Relaxed structures from a DFT study of the aqueous equilibrium [Ce(OH)(H2O)8]²⁺ ⇌ [Ce(OH)2(H2O)5]⁺ + 2 H2O + H⁺

They can include metastable forms and fragments. Learned potentials proposed many of the starting structures.

A dissolved species (1 Ce, 13 H and 7 O atoms, charge +2, doublet), relaxed in B3LYP-D4 in a continuum of water:
21
pbc="F F F"
Ce 0.068 0.067 -0.522
O 2.041 1.423 0.469
O -0.704 -0.173 1.975
O 1.803 -1.633 0.425
O 0.99 0.236 -2.484
O -0.691 2.525 -0.234
O -0.853 -2.334 -0.91
O -2.424 0.249 -1.172
H 2.927 1.122 0.209
H 2.068 1.489 1.437
H -0.078 -0.563 2.606
H -1.064 0.609 2.423
H 1.436 -2.457 0.783
H 2.395 -1.294 1.115
H 1.437 0.33 -3.333
H -1.604 2.702 0.044
H -0.135 3.084 0.332
H -0.197 -3.045 -0.994
H -1.488 -2.652 -0.248
H -2.99 0.889 -0.713
H -2.938 -0.574 -1.208

A dissolved species (1 Ce, 9 H and 5 O atoms, charge +2, doublet), relaxed in B3LYP-D4 in a continuum of water:
15
pbc="F F F"
Ce 0.348 -0.059 -0.257
O -1.141 -2.135 -0.343
O 0.432 2.261 0.786
O 0.612 -0.738 2.184
O -1.078 0.797 -2.175
O 2.201 -0.538 -1.273
H 3.088 -0.691 -0.918
H -1.97 1.131 -1.984
H -2.018 -2.073 0.071
H 1.212 2.503 1.312
H 0.489 -1.67 2.428
H 0.137 -0.227 2.86
H -0.686 1.439 -2.791
H -1.292 -2.552 -1.207
H -0.334 2.552 1.308

A dissolved species (1 Ce, 9 H and 5 O atoms, charge +2, doublet), relaxed in B3LYP-D4 in a continuum of water:
15
pbc="F F F"
Ce 0.149 0.014 -0.2
O -0.537 -2.43 -0.44
O 0.946 2.291 0.644
O 0.036 -0.642 2.247
O -1.615 0.92 -1.804
O 1.969 -0.379 -1.253
H 2.85 -0.683 -1.502
H -1.369 1.609 -2.444
H -1.452 -2.692 -0.244
H 1.885 2.405 0.86
H -0.377 -1.473 2.53
H -0.174 0.01 2.936
H -2.462 1.207 -1.426
H -0.308 -2.881 -1.269
H 0.458 2.725 1.363

A dissolved species (1 Ce, 15 H and 8 O atoms, charge +2, doublet), relaxed in B3LYP-D4 in a continuum of water:
24
pbc="F F F"
Ce 0.227 0.073 0.35
O 0.026 2.532 -0.517
O 0.467 -0.918 -2.107
O 1.226 0.532 2.237
O -2.001 0.115 -1.198
O 2.522 0.791 -0.674
O -1.276 -1.888 1.131
O 1.673 -2.101 0.519
O -1.756 1.213 1.627
H 0.379 2.702 -1.405
H -0.867 2.911 -0.52
H 0.935 -1.744 -2.303
H -0.447 -1.053 -2.407
H 1.696 0.72 3.056
H -2.294 0.997 -1.476
H -2.789 -0.301 -0.814
H 2.554 0.905 -1.637
H 2.918 1.597 -0.308
H -2.222 -1.848 0.921
H -0.993 -2.782 0.883
H 1.915 -2.55 -0.306
H 2.507 -1.985 1
H -1.745 1.114 2.592
H -2.655 0.971 1.353

A dissolved species (1 Ce, 13 H and 7 O atoms, charge +2, doublet), relaxed in B3LYP-D4 in a continuum of water:
21
pbc="F F F"
Ce 0.403 0.167 -0.07
O 2.487 -1.001 0.932
O -0.939 2.358 0.318
O 1.747 1.411 -1.246
O -1.921 -0.692 0.81
O 0.629 0.858 2.415
O 0.375 -2.221 -1.071
O -1.111 0.237 -2.176
H -0.94 2.966 -0.439
H 2.132 2.063 -1.844
H 3.157 -1.28 0.288
H 0.838 0.17 3.067
H -0.65 0.204 -3.029
H -2.479 -0.038 1.259
H -0.433 -2.531 -1.511
H -1.875 2.241 0.55
H -0.086 1.381 2.81
H 0.65 -2.948 -0.491
H -2.507 -1.13 0.172
H -1.807 -0.436 -2.236
H 2.332 -1.78 1.491

A dissolved species (1 Ce, 11 H and 6 O atoms, charge +2, doublet), relaxed in B3LYP-D4 in a continuum of water:
18
pbc="F F F"
Ce 0.233 0.202 -0.544
O -0.195 -1.08 1.706
O 0.524 2.142 1.091
O -0.54 -1.975 -1.617
O 0.555 1.303 -2.382
O 2.611 -0.547 0.053
O -2.292 0.488 -0.255
H 0.538 -1.168 2.335
H -0.969 -0.847 2.243
H 0.237 3.039 0.855
H 0.24 2.009 2.01
H -1.039 -2.61 -1.077
H -0.996 -1.947 -2.474
H 0.685 1.81 -3.192
H 2.746 -1.466 0.333
H 3.107 -0.007 0.689
H -2.832 -0.317 -0.299
H -2.611 0.969 0.526

A dissolved species (1 Ce, 13 H and 7 O atoms, charge +2, doublet), relaxed in B3LYP-D4 in a continuum of water:
21
pbc="F F F"
Ce 0.262 0.196 -0.383
O -0.602 -1.981 -1.534
O -0.804 -1.032 1.688
O -2.213 0.513 -1.076
O 2.201 -1.504 -0.663
O 0.797 1.411 -2.104
O -0.639 2.106 1.106
O 2.236 1.014 1.073
H 2.242 1.966 1.267
H -1.604 2.19 1.159
H -0.282 -2.837 -1.207
H -1.55 -0.597 2.131
H -2.458 1.388 -1.417
H 0.957 1.953 -2.884
H 2.991 -1.334 -0.124
H 2.316 0.579 1.937
H -0.326 2.14 2.024
H 2.017 -2.452 -0.56
H -1.568 -2.066 -1.578
H -2.888 0.299 -0.412
H -1.085 -1.952 1.559

A dissolved species (1 Ce, 15 H and 8 O atoms, charge +2, doublet), relaxed in B3LYP-D4 in a continuum of water:
24
pbc="F F F"
Ce -0.039 0.172 -0.221
O -0.124 2.29 1.275
O 1.305 -0.476 2.024
O 2.359 1.213 -0.266
O -0.038 1.078 -2.21
O 1.545 -1.823 -0.779
O -1.371 -1.718 -1.472
O -2.503 1.085 -0.197
O -1.46 -1.103 1.627
H 0.636 2.89 1.21
H -0.906 2.849 1.146
H 2.065 -1.068 1.908
H 1.64 0.263 2.555
H 3.02 0.801 0.312
H 2.78 1.274 -1.137
H -0.037 1.451 -3.098
H 2.49 -1.604 -0.803
H 1.366 -2.28 -1.616
H -1.902 -2.325 -0.933
H -1.971 -1.405 -2.168
H -3.138 0.516 0.266
H -2.884 1.224 -1.079
H -2.022 -1.857 1.391
H -0.811 -1.447 2.263

A dissolved species (1 Ce, 13 H and 7 O atoms, charge +2, doublet), relaxed in B3LYP-D4 in a continuum of water:
21
pbc="F F F"
Ce -0.222 0.171 0.227
O 1.912 0.1 1.699
O -1.368 1.305 -1.818
O -1.054 1.662 1.574
O 1.556 1.618 -0.982
O -2.293 -1.236 -0.466
O 1.165 -1.604 -1.114
O -0.491 -1.822 1.856
H -1.383 2.297 2.22
H 1.248 2.437 -1.402
H -1.429 2.273 -1.771
H 0.04 -1.78 2.667
H 2.207 0.938 2.088
H 1.546 -1.338 -1.966
H -2.196 -2.201 -0.498
H 0.771 -2.476 -1.272
H -2.688 -0.988 -1.318
H -1.386 -2.062 2.144
H 2.339 1.87 -0.466
H 2.704 -0.284 1.289
H -0.98 1.119 -2.689

A dissolved species (1 Ce, 11 H and 6 O atoms, charge +2, doublet), relaxed in B3LYP-D4 in a continuum of water:
18
pbc="F F F"
Ce -0.05 0.578 -0.055
O -2.498 -0.108 -0.378
O -0.182 2.619 0.655
O 0.682 -1.855 -0.719
O 0.184 0.842 -2.575
O -0.626 -0.539 2.176
O 2.403 0.371 0.626
H 1.335 -2.303 -0.157
H 2.761 -0.505 0.843
H -2.773 -0.428 -1.253
H -0.168 3.522 0.991
H -0.289 1.545 -3.048
H -0.403 -0.066 2.994
H 0.115 0.054 -3.139
H -0.023 -2.507 -0.857
H 2.731 0.965 1.321
H -0.323 -1.452 2.315
H -2.878 -0.734 0.259

A dissolved species (1 Ce, 15 H and 8 O atoms, charge +2, doublet), relaxed in B3LYP-D4 in a continuum of water:
24
pbc="F F F"
Ce -0.047 0.154 -0.218
O -0.172 2.325 1.214
O 1.214 -0.327 2.101
O 2.343 1.217 -0.24
O -0.011 1.051 -2.212
O 1.62 -1.813 -0.619
O -1.288 -1.762 -1.523
O -2.525 1.026 -0.218
O -1.48 -1.195 1.556
H 0.605 2.905 1.163
H -0.934 2.898 1.032
H 1.976 -0.926 2.052
H 1.541 0.457 2.569
H 3.011 0.807 0.332
H 2.759 1.285 -1.114
H 0.013 1.434 -3.096
H 2.551 -1.543 -0.674
H 1.458 -2.335 -1.421
H -1.927 -2.314 -1.046
H -1.753 -1.468 -2.322
H -2.912 1.159 -1.098
H -3.148 0.447 0.249
H -2.018 -1.957 1.293
H -0.875 -1.524 2.24

A dissolved species (1 Ce, 13 H and 7 O atoms, charge +2, doublet), relaxed in B3LYP-D4 in a continuum of water:
21
pbc="F F F"
Ce 0.066 0.064 -0.511
O 2.032 1.442 0.461
O -0.715 -0.174 1.984
O 1.813 -1.619 0.444
O 0.986 0.226 -2.476
O -0.695 2.524 -0.239
O -0.82 -2.335 -0.94
O -2.429 0.239 -1.151
H 2.92 1.157 0.193
H 2.068 1.51 1.429
H -0.089 -0.553 2.621
H -1.088 0.605 2.426
H 1.45 -2.461 0.762
H 2.373 -1.292 1.166
H 1.439 0.312 -3.322
H -1.617 2.709 0.002
H -0.157 3.083 0.343
H -0.153 -3.033 -1.035
H -1.453 -2.675 -0.286
H -3 0.861 -0.671
H -2.932 -0.59 -1.199

A dissolved species with 12 outer waters (1 Ce, 39 H and 20 O atoms, charge +2, doublet), relaxed in B3LYP-D4 in a continuum of water:
60
pbc="F F F"
Ce 1.36 1.097 1.471
O 0.745 3.444 0.645
O 0.403 -0.723 -2.217
O 2.274 1.933 3.257
O -1.683 -0.326 -0.453
O 1.951 1.161 -1.075
O 0.212 -1.195 1.249
O 3.292 -0.565 1.273
O -0.997 1.192 2.522
H 0.61 3.439 -0.323
H -0.141 3.682 1.017
H 0.706 -1.656 -2.28
H -0.363 -0.706 -1.593
H 2.84 2.198 3.99
H -1.757 0.657 -0.536
H -2.511 -0.677 -0.848
H 1.472 0.399 -1.5
H 1.58 1.954 -1.517
H -0.545 -1.019 0.638
H 0.832 -1.827 0.798
H 2.975 -1.423 0.907
H 3.921 -0.204 0.602
H -0.981 0.707 3.394
H -1.6 0.683 1.954
O 1.51 -4.534 2.47
H 1.052 -5.373 2.308
H 0.838 -3.954 2.895
O -1.849 3.701 1.548
H -2.119 3.302 0.69
H -1.684 2.919 2.113
O -2.067 2.378 -0.881
H -1.294 2.749 -1.354
H -2.751 2.213 -1.574
O -0.348 -2.639 3.471
H -0.236 -2.113 2.636
H -1.218 -3.06 3.39
O 1.427 -3.33 -2.293
H 0.81 -4.047 -2.515
H 2.166 -3.434 -2.913
O 2.108 -2.876 0.361
H 1.93 -3.611 0.996
H 1.907 -3.187 -0.548
O -3.962 1.6 -2.71
H -3.686 1.629 -3.638
H -4.013 0.643 -2.486
O -0.775 -0.214 4.797
H -1.563 -0.255 5.361
H -0.652 -1.131 4.455
O 0.357 3.155 -2.21
H 0.569 3.99 -2.654
H 0.095 2.516 -2.93
O 4.647 0.75 -0.732
H 5.043 0.222 -1.443
H 3.732 0.953 -1.037
O -0.364 1.242 -3.971
H -1.332 1.209 -4.014
H -0.106 0.447 -3.445
O -4.015 -1.053 -1.792
H -4.814 -1.262 -1.282
H -3.938 -1.77 -2.442

A dissolved species with 12 outer waters (1 Ce, 39 H and 20 O atoms, charge +2, doublet), relaxed in B3LYP-D4 in a continuum of water:
60
pbc="F F F"
Ce 0.162 0.023 0.102
O 0.276 2.492 -0.549
O -0.044 -1.602 -1.932
O 1.462 0.728 1.947
O -2.114 0.51 -1.184
O 2.373 0.471 -1.253
O -1.266 -1.852 1.105
O 1.812 -2.076 0.422
O -1.618 1.255 1.692
H 0.707 2.661 -1.419
H -0.604 2.922 -0.568
H 0.834 -1.906 -2.241
H -0.483 -1.186 -2.706
H 1.806 1.627 1.828
H -2.404 1.42 -0.957
H -2.794 -0.098 -0.805
H 2.271 1.226 -1.878
H 3.2 0.64 -0.73
H -2.167 -1.832 0.706
H -0.901 -2.764 0.977
H 2.275 -2.223 -0.431
H 2.508 -1.808 1.07
H -1.187 1.313 2.575
H -2.473 0.806 1.878
O -2.395 3.074 -0.162
H -2.236 2.643 0.709
H -3.044 3.778 -0.022
O -3.893 -0.114 2.556
H -4.561 0.327 3.101
H -3.286 -0.594 3.176
O 1.692 2.569 -2.874
H 2.259 3.308 -3.141
H 1.177 2.298 -3.681
O -1.476 -0.062 -3.738
H -2.218 -0.416 -4.251
H -1.857 0.24 -2.874
O -0.157 0.864 3.988
H 0.149 1.482 4.668
H 0.567 0.816 3.283
O -1.828 -1.382 3.814
H -1.241 -0.622 4.021
H -1.559 -1.637 2.902
O 0.179 1.752 -4.948
H -0.44 1.089 -4.552
H 0.681 1.261 -5.616
O 3.512 -0.825 2.134
H 3.768 -1.041 3.042
H 2.72 -0.186 2.184
O 0.109 -4.166 0.773
H 0.246 -4.661 1.594
H 0.871 -3.541 0.71
O 2.68 -2.038 -2.201
H 3.432 -2.305 -2.748
H 2.756 -1.064 -2.048
O 4.682 0.67 0.173
H 4.908 1.547 0.517
H 4.414 0.143 0.965
O -3.746 -1.256 0.114
H -4.028 -0.873 0.979
H -4.468 -1.823 -0.196

A dissolved species with 12 outer waters (1 Ce, 39 H and 20 O atoms, charge +2, doublet), relaxed in B3LYP-D4 in a continuum of water:
60
pbc="F F F"
Ce 0.417 1.103 1.859
O 0.487 3.448 0.875
O -0.369 -1.226 -1.924
O 0.994 1.734 3.871
O -2.429 0.158 -0.591
O 1.267 0.512 -0.533
O -0.794 -1.115 1.29
O 2.289 -0.652 2.142
O -2.132 1.41 2.056
H 0.686 3.4 -0.088
H -0.445 3.784 0.915
H -0.376 -2.089 -1.481
H -1.185 -0.774 -1.61
H 1.558 1.729 4.654
H -2.287 1.062 -0.989
H -3.327 -0.105 -0.839
H 0.737 -0.176 -1.002
H 2.189 0.156 -0.468
H -1.398 -0.845 0.567
H -0.121 -1.739 0.916
H 1.943 -1.493 1.744
H 3.018 -0.406 1.542
H -2.467 0.869 2.822
H -2.482 0.979 1.25
O 1.999 -1.379 -3.382
H 1.091 -1.224 -3.043
H 1.889 -1.729 -4.279
O -2.84 -0.131 4.167
H -3.786 -0.177 4.373
H -2.579 -1.053 3.941
O 1.217 -2.787 0.844
H 1.79 -3.032 0.083
H 0.97 -3.586 1.363
O 3.95 0.567 -2.929
H 3.562 1.454 -2.971
H 3.214 -0.044 -3.167
O 0.779 2.832 -1.795
H 1.092 1.943 -1.488
H 1.372 3.116 -2.505
O 0.168 -4.546 2.68
H -0.239 -5.383 2.409
H -0.586 -3.967 2.934
O -3.368 3.23 -3.886
H -4.307 3.407 -3.721
H -3.368 2.507 -4.533
O 3.835 -0.428 -0.332
H 3.672 -1.365 -0.58
H 4.061 0.004 -1.188
O -2.213 3.974 0.832
H -2.369 3.213 1.426
H -2.246 3.57 -0.068
O -1.973 2.619 -1.582
H -2.466 2.832 -2.409
H -1.017 2.729 -1.791
O 2.954 -2.915 -1.284
H 3.517 -3.657 -1.552
H 2.633 -2.498 -2.119
O -1.909 -2.64 3.224
H -2.703 -3.08 2.882
H -1.568 -2.099 2.466

A dissolved species with 12 outer waters (1 Ce, 39 H and 20 O atoms, charge +2, doublet), relaxed in B3LYP-D4 in a continuum of water:
60
pbc="F F F"
Ce 0.234 -0.305 0.91
O 0.037 2.253 0.403
O 0.343 -1.264 -1.551
O 1.47 0.142 2.858
O -2.083 0.044 -0.356
O 2.482 0.588 -0.025
O -0.812 -2.477 1.716
O 1.908 -2.301 0.912
O -1.659 0.253 2.712
H 0.891 2.692 0.267
H -0.489 2.392 -0.433
H 1.153 -1.807 -1.712
H -0.438 -1.835 -1.724
H 1.669 1.075 3.027
H -2.066 0.886 -0.872
H -2.879 0.052 0.219
H 2.569 0.945 -0.943
H 3.188 -0.07 0.065
H -1.721 -2.746 1.407
H -0.214 -3.206 1.487
H 2.32 -2.447 0.032
H 2.642 -2.094 1.54
H -1.28 -0.08 3.562
H -1.658 1.241 2.782
O 4.404 -0.705 -2.74
H 4.699 -0.874 -3.647
H 3.854 0.113 -2.79
O -3.978 -0.476 1.576
H -3.237 -0.213 2.179
H -4.771 -0.02 1.893
O -2.917 4.334 -2.883
H -3.877 4.219 -2.794
H -2.736 5.189 -2.461
O -2.228 -2.293 -1.711
H -2.706 -2.288 -2.554
H -2.31 -1.376 -1.344
O 3.594 -1.401 2.869
H 4.361 -0.904 2.549
H 2.843 -0.73 2.923
O -0.144 -0.702 4.775
H -0.053 -0.14 5.559
H 0.555 -0.377 4.127
O -1.538 2.971 2.551
H -1.028 3.413 3.247
H -0.912 2.868 1.797
O 2.731 1.469 -2.587
H 2.976 2.388 -2.773
H 1.835 1.324 -2.986
O 2.719 -2.557 -1.717
H 2.841 -3.413 -2.154
H 3.374 -1.933 -2.129
O 0.225 0.789 -3.333
H 0.04 0.467 -4.228
H 0.234 -0.013 -2.747
O -1.48 2.267 -1.783
H -1.995 3.008 -2.182
H -0.943 1.847 -2.495
O -3.286 -3.055 0.796
H -3.692 -2.201 1.065
H -3.061 -2.931 -0.151

A dissolved species with 12 outer waters (1 Ce, 37 H and 19 O atoms, charge +2, doublet), relaxed in B3LYP-D4 in a continuum of water:
57
pbc="F F F"
Ce 0.169 0.347 -2.149
O 2.123 1.698 -0.969
O -0.381 0.516 0.383
O 1.769 -1.427 -1.226
O 1.174 0.421 -4.099
O -0.472 2.804 -2.478
O -1.033 -1.921 -2.467
O -2.432 0.597 -2.025
H 2.893 1.112 -0.752
H 1.75 1.942 -0.106
H 0.326 0.243 1.013
H -0.891 1.231 0.834
H 1.404 -2.111 -0.621
H 2.599 -1.084 -0.824
H 1.598 0.563 -4.952
H -1.175 3.103 -1.86
H 0.29 3.425 -2.403
H -0.487 -2.736 -2.573
H -1.465 -2.028 -1.588
H -2.662 1.447 -1.577
H -2.834 -0.101 -1.484
O -4.292 -1.087 1.154
H -4.873 -1.764 1.534
H -3.938 -0.587 1.927
O -2.945 0.297 3.146
H -2.191 -0.342 3.248
H -3.315 0.422 4.033
O -1.915 2.346 1.709
H -2.346 1.687 2.314
H -1.459 2.982 2.281
O 1.958 4.094 -2.342
H 2.226 3.301 -1.826
H 2.085 4.843 -1.741
O 1.472 -0.442 2.157
H 2.074 -1.044 1.692
H 2.048 0.196 2.606
O -0.954 -1.568 3.113
H -0.084 -1.172 2.896
H -1.254 -1.94 2.264
O -2.664 3.033 -0.81
H -3.429 3.624 -0.864
H -2.495 2.875 0.15
O 0.454 -3.388 0.221
H -0.426 -2.967 0.357
H 0.693 -3.8 1.064
O 4.839 -0.108 2.273
H 4.272 -0.642 2.852
H 4.828 0.777 2.671
O 0.378 -4.307 -2.394
H 1.272 -4.27 -2.767
H 0.499 -4.148 -1.431
O 4.025 -0.123 -0.332
H 4.828 -0.201 -0.869
H 4.324 -0.115 0.612
O -1.823 -1.845 0.219
H -2.753 -1.693 0.516
H -1.387 -0.964 0.292

A dissolved species with 12 outer waters (1 Ce, 37 H and 19 O atoms, charge +2, doublet), relaxed in B3LYP-D4 in a continuum of water:
57
pbc="F F F"
Ce 0.675 0.061 -1.189
O 2.462 1.068 0.463
O -0.833 -0.768 0.791
O 2.109 -1.86 -0.312
O 2.141 0.666 -2.83
O -0.026 2.507 -0.805
O 0.162 -1.987 -2.676
O -1.637 0.406 -2.26
H 3.221 1.301 -0.132
H 2.781 0.388 1.101
H -0.342 -0.873 1.643
H -1.568 -0.15 1.025
H 1.669 -2.739 -0.363
H 2.427 -1.739 0.61
H 2.316 0.181 -3.648
H -1.005 2.605 -0.771
H 0.308 2.859 0.055
H 0.44 -2.809 -2.218
H -0.819 -2.083 -2.752
H -2.207 1.041 -1.77
H -2.14 -0.437 -2.344
O -1.837 -3.183 0.007
H -2.396 -3.583 0.69
H -1.525 -2.318 0.378
O -2.771 2.33 -0.671
H -3.476 2.984 -0.789
H -2.862 1.964 0.244
O 2.867 -1.014 2.184
H 2.04 -0.929 2.721
H 3.586 -1.225 2.797
O -2.633 1.089 1.724
H -1.982 1.442 2.383
H -3.4 0.789 2.235
O 0.404 -0.695 3.245
H 0.055 -1.243 3.964
H 0.084 0.227 3.418
O -4.03 -3.632 -4.264
H -3.577 -4.452 -4.52
H -4.899 -3.925 -3.946
O -2.562 -2.153 -2.457
H -2.496 -2.629 -1.599
H -3.107 -2.705 -3.065
O 0.6 -4.066 -0.854
H 0.78 -5.018 -0.848
H -0.303 -3.938 -0.472
O 1.086 3.086 1.629
H 1.578 3.917 1.828
H 1.744 2.416 1.322
O -0.569 1.85 3.335
H 0.059 2.382 2.771
H -0.679 2.345 4.16
O 4.235 1.576 -1.516
H 3.489 1.26 -2.117
H 4.354 2.515 -1.72
O 2.345 5.468 2.22
H 3.264 5.374 2.519
H 2.401 6.055 1.449

A dissolved species with 12 outer waters (1 Ce, 37 H and 19 O atoms, charge +2, doublet), relaxed in B3LYP-D4 in a continuum of water:
57
pbc="F F F"
Ce 0.738 0.348 -1.899
O 1.951 0.654 0.352
O -1.275 0.092 -0.218
O 2.369 -1.645 -1.635
O 2.093 1.222 -3.383
O 0.104 2.786 -1.129
O -0.403 -1.818 -2.773
O -1.192 1.008 -3.48
H 2.867 0.292 0.371
H 1.986 1.588 0.67
H -1.06 -0.616 0.41
H -1.566 0.858 0.342
H 1.844 -2.354 -1.217
H 3.103 -1.449 -1.006
H 2.497 1.644 -4.15
H -0.747 2.771 -0.661
H 0.752 3.101 -0.449
H -0.127 -2.537 -2.166
H -1.37 -1.729 -2.62
H -1.186 1.989 -3.613
H -2.08 0.777 -3.165
O 3.444 -2.324 2.461
H 3.575 -3.282 2.396
H 2.493 -2.177 2.24
O -2.198 -3.352 0.19
H -2.6 -2.722 -0.447
H -2.126 -2.86 1.038
O 0.375 -3.433 -0.571
H -0.585 -3.469 -0.292
H 0.691 -4.349 -0.547
O -1.639 -1.984 2.593
H -1.612 -2.592 3.348
H -0.692 -1.828 2.344
O 0.889 -1.667 1.591
H 0.8 -2.274 0.823
H 1.152 -0.801 1.209
O -3.007 0.316 3.224
H -3.949 0.106 3.133
H -2.533 -0.525 3.006
O -0.231 3.649 2.738
H -0.087 3.248 3.609
H -0.925 3.091 2.307
O -2.952 -1.424 -1.733
H -3.823 -1.105 -2.014
H -2.544 -0.704 -1.197
O 4.195 -0.887 0.282
H 5.143 -0.713 0.186
H 4.083 -1.451 1.09
O -2.087 2.085 1.423
H -2.503 1.483 2.101
H -2.814 2.619 1.067
O 1.751 3.297 0.961
H 2.462 3.951 1.038
H 1.1 3.484 1.691
O -0.728 3.69 -3.619
H -0.36 3.6 -2.712
H -1.457 4.323 -3.538

A dissolved species with 12 outer waters (1 Ce, 37 H and 19 O atoms, charge +2, doublet), relaxed in B3LYP-D4 in a continuum of water:
57
pbc="F F F"
Ce 0.458 0.003 -1.293
O 2.044 1.642 -0.018
O -0.611 -0.259 1.03
O 2.127 -1.544 -0.001
O 1.874 0.147 -3.066
O -0.486 2.388 -1.573
O -0.04 -2.467 -2.01
O -1.999 -0.256 -1.956
H 2.667 1.935 -0.734
H 2.589 1.193 0.673
H 0.06 -0.43 1.734
H -1.115 0.531 1.361
H 1.717 -2.186 0.63
H 2.735 -1.014 0.559
H 2.332 -0.591 -3.493
H -1.465 2.417 -1.682
H -0.295 2.94 -0.784
H 0.822 -2.947 -2.064
H -0.517 -2.809 -1.218
H -2.557 0.552 -2.001
H -2.153 -0.786 -2.77
O -4.119 2.583 0.831
H -4.445 3.479 1.015
H -4.847 1.995 1.09
O -3.22 2.19 -1.748
H -3.623 2.362 -0.863
H -3.771 2.654 -2.396
O -1.324 -2.852 0.409
H -1.3 -1.898 0.659
H -2.231 -3.155 0.563
O 1.077 -0.749 3.163
H 0.964 -1.714 3.054
H 0.374 -0.404 3.763
O -1.832 -2.052 -4.051
H -1.149 -2.382 -3.42
H -2.488 -2.762 -4.111
O -1.696 1.962 2.088
H -1.036 2.599 1.727
H -2.564 2.215 1.701
O 3.272 0.136 1.868
H 4.097 0.231 2.365
H 2.566 -0.119 2.511
O 0.271 3.466 0.883
H 0.621 4.34 1.111
H 1.052 2.89 0.683
O -0.92 0.639 4.439
H -1.678 0.169 4.819
H -1.282 1.124 3.662
O 2.562 -3.317 -2.069
H 2.817 -4.19 -1.734
H 2.651 -2.708 -1.301
O 0.957 -3.228 1.856
H 0.077 -3.308 1.419
H 1.287 -4.132 1.967
O 3.42 2.172 -2.293
H 2.92 1.388 -2.674
H 4.354 1.917 -2.307

A dissolved species with 12 outer waters (1 Ce, 41 H and 21 O atoms, charge +2, doublet), relaxed in B3LYP-D4 in a continuum of water:
63
pbc="F F F"
Ce 0.029 0.145 -0.209
O 0.333 2.008 1.647
O 1.504 -0.973 -2.212
O -1.005 2.074 -1.011
O 1.912 1.788 -1.033
O 2.482 -0.578 0.76
O -2.463 0.037 0.638
O -0.164 -0.896 2.291
O -1.477 -0.642 -2.258
O -0.146 -2.552 -0.232
H -0.102 2.836 1.394
H 0.077 1.82 2.583
H 1.157 -0.584 -3.049
H 1.282 -1.915 -2.254
H -0.614 2.495 -1.791
H 1.63 2.217 -1.877
H 2.757 1.347 -1.233
H 2.743 0.149 1.373
H 3.147 -0.535 0.036
H -3.02 0.762 0.268
H -2.673 -0.042 1.596
H 0.066 -0.274 3.02
H 0.439 -1.662 2.376
H -2.445 -0.437 -2.303
H -1.388 -1.598 -2.483
H 0.454 -2.915 0.454
H -1.071 -2.72 0.075
O -3.531 2.078 -0.807
H -2.513 2.198 -0.94
H -3.896 2.923 -0.507
O 0.097 1.078 4.168
H 0.961 1.282 4.61
H -0.595 1.158 4.84
O -2.825 -2.678 0.29
H -2.846 -1.693 0.29
H -3.229 -2.941 -0.551
O 3.974 -0.169 -1.517
H 4.794 -0.543 -1.87
H 3.227 -0.605 -1.991
O -0.996 -3.337 -2.722
H -0.306 -3.471 -3.389
H -0.521 -3.289 -1.862
O 2.996 1.683 2.274
H 2.114 2.009 1.978
H 3.649 2.259 1.848
O 1.682 -2.917 1.809
H 2.217 -2.156 1.473
H 2.292 -3.536 2.235
O 2.635 1.564 4.995
H 2.792 2.424 5.414
H 2.902 1.682 4.052
O -2.741 -0.715 3.279
H -3.302 -1.505 3.264
H -1.84 -1.033 3.048
O 0.84 2.837 -3.324
H 0.605 2.002 -3.795
H 1.352 3.365 -3.954
O -4.116 0.025 -2.459
H -4.071 0.823 -1.876
H -4.697 -0.596 -1.993
O 0.137 0.347 -4.188
H -0.612 0.056 -3.607
H -0.068 0.033 -5.081

A dissolved species with 12 outer waters (1 Ce, 41 H and 21 O atoms, charge +2, doublet), relaxed in B3LYP-D4 in a continuum of water:
63
pbc="F F F"
Ce -0.236 0.194 0.295
O 0.594 2.851 0.912
O 0.976 -1.909 -0.736
O -1.075 2.111 -0.967
O 1.137 0.932 -1.861
O 2.356 0.093 0.974
O -2.307 1.13 1.604
O 0.045 0.138 2.894
O -2.21 -0.588 -1.12
O -1.317 -2.091 1.24
H -0.022 2.904 0.131
H 0.052 3.118 1.691
H 1.883 -1.691 -1.038
H 0.545 -2.373 -1.494
H -1.949 2.41 -0.669
H 0.64 1.755 -2.005
H 2.092 1.184 -1.848
H 2.759 0.991 1.017
H 2.874 -0.378 0.282
H -3.043 1.443 1.026
H -2.667 0.462 2.229
H -0.758 -0.21 3.326
H 0.782 -0.44 3.19
H -2.301 -0.142 -1.989
H -2.359 -1.551 -1.245
H -0.53 -2.616 1.533
H -1.707 -2.621 0.512
O 0.046 -0.554 -3.98
H -0.777 -0.021 -3.932
H 0.596 -0.128 -3.284
O -2.564 -0.948 3.335
H -2.273 -1.574 2.629
H -3.229 -1.405 3.87
O 1.059 -3.391 1.627
H 1.193 -2.967 0.749
H 1.565 -2.825 2.249
O 3.245 2.687 0.734
H 2.289 2.941 0.821
H 3.741 3.225 1.368
O -2.243 -3.324 -1.098
H -2.992 -3.883 -1.353
H -1.578 -3.387 -1.825
O 3.789 1.581 -1.699
H 4.186 2.164 -2.364
H 3.743 2.098 -0.858
O 2.295 -1.43 3.189
H 2.547 -0.855 2.423
H 3.02 -1.381 3.829
O -2.007 1.149 -3.233
H -2.725 1.703 -3.573
H -1.623 1.627 -2.427
O -0.257 -3.005 -2.922
H 0.231 -3.654 -3.451
H -0.196 -2.136 -3.409
O -1.26 3.319 2.921
H -0.972 3.055 3.808
H -1.704 2.519 2.549
O -4.044 2.227 -0.178
H -4.482 1.607 -0.783
H -4.755 2.794 0.159
O 3.598 -1.104 -1.194
H 3.868 -0.215 -1.517
H 4.411 -1.614 -1.066
